Relaxed surfaces of TePd8 (I4/mmm)

Miller indices refer to the conventional cell with roughly a = 8.4 Å, c = 4.0 Å. A slab's termination, or an adsorbate's site, needn't be the most stable one. Unless it was free, the lattice is the bulk crystal's, which may come from another functional.

A (301) slab (32 Pd and 4 Te atoms), relaxed in RPBE:
36
Lattice="8.4888 0 0 4.2444 7.4753 0 0 0 21.2937" pbc="T T F"
Te 4.244 0.617 7.242
Pd 1.402 0.73 7.175
Pd 7.087 0.73 7.175
Pd 2.814 3.235 7.156
Pd 5.675 3.235 7.156
Pd 8.489 3.202 7.2
Pd 4.244 5.713 7.18
Pd 7.061 5.671 7.166
Pd 9.917 5.671 7.166
Pd 2.814 1.598 9.481
Pd 5.674 1.598 9.481
Pd 8.489 1.61 9.512
Te 4.244 4.125 9.451
Pd 7.081 4.096 9.489
Pd 9.896 4.096 9.489
Pd 5.677 6.598 9.486
Pd 8.489 6.577 9.49
Pd 11.301 6.598 9.486
Pd 2.837 0.003 11.805
Pd 5.652 0.003 11.805
Pd 1.43 2.501 11.812
Pd 4.244 2.489 11.782
Pd 7.059 2.501 11.812
Pd 5.677 4.976 11.808
Pd 8.489 4.997 11.804
Pd 11.301 4.976 11.808
Te 4.244 7.449 11.843
Pd 1.431 0.863 14.138
Pd 4.244 0.896 14.094
Pd 7.058 0.863 14.138
Pd 2.842 3.369 14.119
Pd 5.646 3.369 14.119
Te 8.489 3.482 14.052
Pd 4.244 5.861 14.114
Pd 7.061 5.903 14.128
Pd 9.917 5.903 14.128

A (301) slab with C added as an adsorbate (1 C, 32 Pd and 4 Te atoms), relaxed in RPBE with the first 18 atoms held:
37
Lattice="8.4888 0 0 4.2444 7.4753 0 0 0 21.2937" pbc="T T F"
Pd 1.402 0.73 5.925
Pd 7.087 0.73 5.925
Pd 2.814 3.235 5.906
Pd 5.675 3.235 5.906
Pd 8.489 3.202 5.95
Pd 4.244 5.713 5.93
Pd 7.061 5.671 5.916
Pd 9.917 5.671 5.916
Te 4.244 0.617 5.992
Pd 2.814 1.598 8.231
Pd 5.674 1.598 8.231
Te 4.244 4.125 8.201
Pd 7.081 4.096 8.239
Pd 9.896 4.096 8.239
Pd 5.677 6.598 8.236
Pd 8.489 6.577 8.24
Pd 11.301 6.598 8.236
Pd 8.489 1.61 8.262
Pd 4.244 2.498 10.545
Te 0 0.001 10.591
Pd 2.839 0.015 10.565
Pd 5.649 0.015 10.565
Pd 1.436 2.528 10.577
Pd 7.053 2.528 10.577
Pd 5.68 4.983 10.577
Pd 8.489 5.019 10.555
Pd 11.298 4.983 10.577
Te 8.489 3.455 12.805
Pd 4.244 0.783 12.931
Pd 1.417 0.878 12.903
Pd 7.071 0.878 12.903
Pd 4.244 5.935 12.864
Pd 7.054 5.881 12.882
Pd 9.924 5.881 12.882
Pd 2.84 3.432 12.964
Pd 5.648 3.432 12.964
C 4.244 2.438 13.76

A (301) slab with C added as an adsorbate (1 C, 32 Pd and 4 Te atoms), relaxed in RPBE with the first 18 atoms held:
37
Lattice="8.4888 0 0 4.2444 7.4753 0 0 0 21.2937" pbc="T T F"
Pd 1.402 0.73 5.925
Pd 7.087 0.73 5.925
Pd 2.814 3.235 5.906
Pd 5.675 3.235 5.906
Pd 8.489 3.202 5.95
Pd 4.244 5.713 5.93
Pd 7.061 5.671 5.916
Pd 9.917 5.671 5.916
Te 4.244 0.617 5.992
Pd 2.814 1.598 8.231
Pd 5.674 1.598 8.231
Te 4.244 4.125 8.201
Pd 7.081 4.096 8.239
Pd 9.896 4.096 8.239
Pd 5.677 6.598 8.236
Pd 8.489 6.577 8.24
Pd 11.301 6.598 8.236
Pd 8.489 1.61 8.262
Te 0 0.001 10.333
Pd 8.489 5.007 10.548
Pd 2.818 0 10.61
Pd 5.671 0 10.61
Pd 1.426 2.477 10.61
Pd 4.244 2.466 10.57
Pd 7.063 2.477 10.61
Pd 2.829 4.978 10.619
Pd 5.66 4.978 10.619
Te 8.489 3.575 12.79
Pd 4.244 0.839 12.883
Pd 2.833 3.287 12.9
Pd 5.656 3.287 12.9
Pd 7.062 5.854 12.939
Pd 9.916 5.854 12.939
Pd 1.485 0.842 13.131
Pd 7.004 0.842 13.131
Pd 4.244 5.646 13.111
C 4.244 7.366 13.776
